Relaxed point defects in BaMgLi2Te3 (C2/m)

Each is one defect in a periodic cell, named by the atoms that it adds and removes. Nearby atoms may have rearranged, and its site needn't be the most stable one. Unless it was free, the lattice is the bulk crystal's, which may come from another functional.

Sb in place of one Te atom (Ba8Li16Mg8SbTe23, charge +1), loosely relaxed in r2SCAN:
56
Lattice="-4.0697 -7.0501 -8.1456 -4.0697 7.0501 -8.1456 12.1883 -7.0501 -7.9938" pbc="T T T"
Li 5.362 -9.497 -21.21
Li 5.314 -4.711 -21.209
Li 2.722 -4.649 -19.259
Te 5.378 -9.463 -18.408
Te 1.341 -7.058 -18.383
Te 5.419 -4.718 -18.382
Te 1.413 -2.288 -18.425
Ba 7.976 -9.581 -16.173
Ba 8.093 -4.657 -16.178
Ba 0.13 -4.506 -16.197
Ba -4.027 -2.391 -16.242
Ba 4.075 -2.357 -16.18
Te -1.216 -6.868 -14.096
Te 2.727 -9.36 -13.965
Te 6.764 -7.032 -13.957
Te 6.761 -2.336 -13.971
Te -1.387 -2.169 -13.986
Te -5.425 -0.028 -14.022
Te 6.702 -11.812 -13.914
Te 2.722 -4.631 -13.918
Te 2.715 0.025 -13.872
Mg 1.505 -7.001 -13.181
Mg 9.469 -7.031 -13.158
Li -2.734 -4.565 -13.171
Li 5.397 -9.454 -13.076
Li 5.388 -4.63 -13.064
Mg 5.446 -0.034 -13.074
Mg -2.755 0.124 -13.053
Li 1.314 -2.343 -13.039
Li 1.344 2.522 -12.948
Mg -1.34 -7.122 -11.315
Li -1.354 -2.467 -11.162
Mg -5.581 -0.056 -11.17
Li 2.8 -9.401 -11.14
Mg 6.727 -7.014 -11.112
Li 2.731 -4.597 -11.117
Li 6.778 -2.415 -11.118
Te -2.466 4.254 -11.082
Mg 2.702 -0.011 -11.033
Li -0.99 1.753 -10.824
Te -2.706 -4.885 -10.355
Te 1.296 -7.053 -10.332
Te 9.465 -7.073 -10.324
Te -2.87 -0.162 -10.251
Te 5.409 -4.722 -10.221
Te 1.348 -2.31 -10.194
Te 1.532 2.36 -10.165
Ba -0.033 -4.67 -8.089
Ba 8.084 -4.687 -8.026
Ba 4.099 -2.404 -8.024
Te -1.55 -2.348 -6.029
Te -1.368 2.318 -6.002
Li 1.034 -1.828 -5.566
Sb 2.529 -4.312 -5.293
Li -1.377 -2.486 -3.269
Li -1.334 2.354 -3.152

Sb in place of one Te atom (Ba8Li16Mg8SbTe23, charge +3), loosely relaxed in r2SCAN:
56
Lattice="-4.0697 -7.0501 -8.1456 -4.0697 7.0501 -8.1456 12.1883 -7.0501 -7.9938" pbc="T T T"
Li 5.331 -4.808 -21.159
Li 2.728 -4.658 -19.227
Mg 6.542 -7.153 -19.145
Te 5.462 -9.575 -18.429
Te 5.411 -4.757 -18.356
Te 1.428 -2.311 -18.392
Te 1.392 -7.098 -18.307
Ba 8.058 -9.673 -16.159
Ba 0.175 -4.48 -16.158
Ba -3.97 -2.37 -16.216
Ba 8.015 -4.755 -16.084
Ba 4.091 -2.421 -16.118
Te -1.24 -6.868 -14.14
Te 2.731 -9.389 -13.96
Te -1.364 -1.994 -13.987
Te -5.514 -0.106 -14.043
Te 6.761 -11.838 -13.892
Te 6.973 -7.204 -13.885
Te 6.805 -2.419 -13.907
Te 2.716 -4.61 -13.846
Te 2.821 -0.04 -13.81
Mg 1.499 -7.002 -13.241
Li -2.599 -4.494 -13.219
Li 9.473 -2.555 -13.076
Li 5.442 -9.51 -13.036
Mg 9.615 -7.089 -13.015
Li 5.391 -4.673 -12.985
Li 1.302 -2.321 -12.984
Mg 5.564 -0.082 -13.013
Mg -2.933 0.162 -13.04
Li 1.949 2.379 -12.859
Mg -1.412 -7.138 -11.39
Li -1.37 -2.387 -11.194
Li 2.83 -9.371 -11.114
Li 2.74 -4.626 -11.063
Li 6.814 -2.481 -11.055
Mg 6.776 -7.059 -11.043
Mg 2.781 -0.081 -10.977
Te -2.57 4.391 -10.746
Te -2.698 -4.841 -10.451
Li -1.14 1.902 -10.54
Te 1.252 -7.119 -10.412
Te -2.882 -0.143 -10.265
Te 9.546 -7.109 -10.247
Te 5.423 -4.775 -10.166
Te 1.481 2.283 -10.177
Te 1.277 -2.26 -10.04
Ba -0.129 -4.878 -8.3
Ba 8.125 -4.712 -7.982
Ba 4.109 -2.437 -7.957
Li 0.358 -0.206 -7.444
Te -1.194 2.09 -6.148
Te -1.097 -2.537 -5.918
Sb 1.487 -3.716 -5.208
Li -1.26 2.28 -3.177
Li -1.38 -2.484 -3.039

Sb in place of one Te atom (Ba8Li16Mg8SbTe23, atomic moments summing to 0.4 μB), relaxed in r2SCAN:
56
Lattice="-4.0697 -7.0501 -8.1456 -4.0697 7.0501 -8.1456 12.1883 -7.0501 -7.9938" pbc="T T T"
Li 5.26 -4.62 -21.123
Li 2.714 -4.65 -19.259
Te 5.425 -9.381 -18.352
Te 1.297 -7.05 -18.442
Te 1.362 -2.328 -18.412
Te 5.42 -4.72 -18.349
Ba -4.035 -2.42 -16.288
Ba -0.034 -4.645 -16.212
Ba 4.055 -2.419 -16.177
Sb -5.419 -0.019 -14.083
Te 2.689 -9.384 -13.999
Te 2.683 -4.714 -13.997
Te -1.378 -2.329 -14.027
Te 2.748 0.001 -13.961
Te 6.722 -11.759 -13.95
Te 6.84 -7.05 -13.916
Te 6.712 -2.345 -13.945
Mg 1.402 -7.051 -13.19
Li -2.736 -4.635 -13.167
Mg -2.687 0.012 -13.226
Li 5.378 -9.436 -13.09
Mg 9.551 -7.05 -13.094
Li 5.373 -4.667 -13.09
Li 1.309 -2.403 -13.125
Mg 5.462 0 -13.128
Li 1.315 2.405 -13.126
Li 9.323 -2.432 -12.987
Li 2.742 -9.453 -11.182
Mg -1.42 -7.051 -11.168
Li 2.742 -4.648 -11.179
Li -1.329 -2.381 -11.208
Mg -5.472 0.002 -11.231
Li -1.328 2.385 -11.211
Mg 6.72 -7.052 -11.089
Li 6.786 -2.402 -11.113
Mg 2.649 0 -11.123
Te 1.312 -7.051 -10.363
Te -2.686 -4.711 -10.352
Te -2.753 0.004 -10.361
Te -2.689 4.71 -10.353
Te 9.437 -7.052 -10.26
Te 5.436 -4.727 -10.267
Te 1.375 -2.337 -10.304
Te 1.373 2.337 -10.307
Ba 0.04 -4.64 -8.133
Ba -4.062 -2.407 -8.142
Ba 4.043 -2.404 -8.07
Ba -4.064 2.408 -8.139
Ba 8.128 -4.629 -8.033
Te 2.703 -4.71 -5.887
Te -1.38 -2.378 -5.909
Te 2.749 -0.001 -5.852
Te -1.376 2.374 -5.913
Li 1.332 -2.415 -5.022
Li -1.317 -2.408 -3.081
Li -1.316 2.407 -3.084

Sb in place of one Te atom (Ba8Li16Mg8SbTe23, charge +2, atomic moments summing to 0.4 μB), relaxed in r2SCAN:
56
Lattice="-4.0697 -7.0501 -8.1456 -4.0697 7.0501 -8.1456 12.1883 -7.0501 -7.9938" pbc="T T T"
Li 5.426 -9.547 -21.202
Li 5.368 -4.707 -21.203
Li 2.753 -4.657 -19.224
Mg 6.618 -7.123 -19.111
Te 5.436 -9.523 -18.424
Te 5.468 -4.703 -18.393
Te 1.411 -2.311 -18.392
Te 1.388 -7.082 -18.332
Ba -3.986 -2.367 -16.209
Ba 4.104 -2.411 -16.153
Ba 7.986 -9.63 -16.092
Ba 8.048 -4.702 -16.119
Ba 0.161 -4.522 -16.15
Te -1.346 -2.16 -13.952
Te -5.33 -0.02 -13.966
Te 6.734 -11.834 -13.873
Te 2.69 -9.395 -13.94
Te 6.765 -7.075 -13.917
Te 2.718 -4.627 -13.867
Te 6.811 -2.371 -13.926
Te 2.776 -0.015 -13.837
Mg 1.473 -6.999 -13.199
Li -2.655 -4.571 -13.151
Mg 9.457 -7.123 -13.115
Li 5.402 -9.493 -13.036
Li 5.392 -4.65 -13.019
Li 1.319 -2.336 -13.001
Mg 5.519 -0.063 -13.029
Mg -2.694 0.069 -12.945
Li 1.619 2.399 -12.912
Mg -1.414 -7.156 -11.355
Li 2.797 -9.382 -11.106
Mg 6.715 -7.036 -11.075
Li 2.721 -4.613 -11.073
Li -1.367 -2.486 -11.137
Li 6.816 -2.454 -11.077
Mg 2.773 -0.041 -11.005
Te -2.473 4.268 -10.934
Li -1.073 1.767 -10.673
Te 1.243 -7.071 -10.364
Te -2.712 -4.895 -10.353
Te 9.469 -7.099 -10.299
Te 5.405 -4.737 -10.179
Te -2.845 -0.207 -10.165
Te 1.504 2.304 -10.161
Te 1.312 -2.253 -10.096
Ba -0.086 -4.722 -8.148
Ba 8.123 -4.701 -7.999
Ba 4.096 -2.394 -7.998
Li 0.201 -0.293 -7.229
Te -1.269 2.167 -6.059
Te -1.386 -2.333 -6.048
Te 2.803 0.15 -5.973
Sb 2.342 -4.173 -5.139
Li -1.303 -2.46 -3.261
Li -1.303 2.278 -3.146

Sb in place of one Te atom (Ba16Li32Mg16SbTe47, charge -1), relaxed in r2SCAN:
112
Lattice="-16.258 0 -0.1518 -8.129 -14.1002 -0.0759 -8.1186 0 16.1394" pbc="T T T"
Ba -16.253 -4.644 -0.15
Ba -20.26 -11.688 -0.122
Ba -12.236 -11.667 -0.099
Ba -16.295 -9.496 -0.093
Ba -8.106 -9.477 -0.071
Ba -8.141 -4.617 -0.061
Ba -12.184 -2.378 -0.092
Ba -4.069 -2.405 -0.031
Sb -17.595 -11.751 1.953
Te -21.712 -9.368 2.013
Te -17.631 -2.329 2.039
Te -13.492 -14.098 2.108
Te -9.508 -11.758 2.114
Te -13.532 -9.348 2.084
Te -17.569 -7.008 2.082
Te -9.441 -7.049 2.147
Te -13.57 -4.703 2.08
Te -9.522 -2.36 2.13
Te -13.529 -0.017 2.121
Te -5.443 -4.704 2.156
Mg -18.855 -14.005 2.817
Mg -10.783 -14.097 2.929
Li -23.056 -11.709 2.861
Li -15.009 -11.66 2.916
Li -18.962 -9.506 2.873
Mg -14.85 -7.04 2.894
Li -18.998 -4.639 2.905
Li -14.937 -2.385 2.943
Li -10.865 -9.441 2.982
Mg -6.721 -7.044 2.97
Li -10.875 -4.654 2.978
Li -6.828 -2.383 3.007
Li -17.577 -11.683 4.744
Li -21.627 -9.446 4.816
Mg -13.614 -14.074 4.936
Li -9.441 -11.695 4.935
Li -13.51 -9.445 4.891
Mg -17.682 -7.049 4.903
Li -13.518 -4.642 4.898
Li -17.578 -2.39 4.861
Li -9.47 -2.377 4.931
Mg -13.588 -0.005 4.935
Mg -9.539 -7.043 4.982
Li -5.387 -4.635 4.971
Te -27.142 -14.091 5.613
Te -23.007 -11.764 5.69
Te -18.951 -9.369 5.744
Te -23.079 -7.035 5.655
Te -14.956 -7.042 5.733
Te -18.951 -4.703 5.73
Te -14.87 -11.746 5.778
Te -10.807 -9.378 5.808
Te -10.821 -4.716 5.806
Te -14.89 -2.334 5.774
Te -6.757 -2.321 5.834
Te -10.897 -0.011 5.786
Ba -20.297 -11.692 7.896
Ba -24.372 -9.463 7.88
Ba -16.265 -9.475 7.943
Ba -20.324 -2.4 7.913
Ba -12.194 -11.676 7.991
Ba -16.259 -4.636 7.956
Ba -8.128 -4.62 8.029
Ba -12.188 -2.401 7.987
Te -21.622 -14.099 10.142
Te -25.756 -11.759 10.068
Te -21.686 -9.377 10.1
Te -21.695 -4.704 10.103
Te -17.632 -2.333 10.141
Te -13.501 -14.096 10.212
Te -17.629 -11.759 10.156
Te -13.568 -9.38 10.184
Te -17.562 -7.044 10.189
Te -9.426 -7.042 10.249
Te -13.566 -4.712 10.189
Te -9.502 -2.333 10.232
Mg -27.038 -14.095 10.888
Li -27.127 -9.443 10.941
Mg -22.966 -7.043 10.929
Mg -18.905 -14.094 10.97
Li -23.056 -11.692 10.973
Li -18.998 -9.448 11.019
Mg -14.841 -7.049 11.01
Li -19.001 -4.645 11.016
Li -23.061 -2.394 10.981
Li -14.933 -11.695 11.06
Li -10.867 -4.651 11.092
Li -14.934 -2.393 11.05
Mg -29.853 -14.089 12.905
Li -25.7 -11.695 12.91
Li -21.64 -9.437 12.932
Mg -25.79 -7.057 12.942
Li -21.644 -4.652 12.936
Mg -21.734 -14.086 12.979
Li -17.561 -11.696 12.979
Li -13.499 -9.454 13.015
Mg -17.667 -7.044 13.024
Li -13.507 -4.647 13.012
Li -17.579 -2.39 12.969
Li -9.442 -2.392 13.055
Te -27.075 -9.379 13.741
Te -19.013 -14.091 13.806
Te -22.995 -11.745 13.775
Te -18.939 -9.381 13.84
Te -23.073 -7.042 13.757
Te -14.945 -7.043 13.845
Te -18.944 -4.707 13.837
Te -23.002 -2.33 13.798
Te -19.009 -0.002 13.784
Te -14.873 -11.761 13.871
Te -10.809 -4.711 13.911
Te -14.875 -2.332 13.868
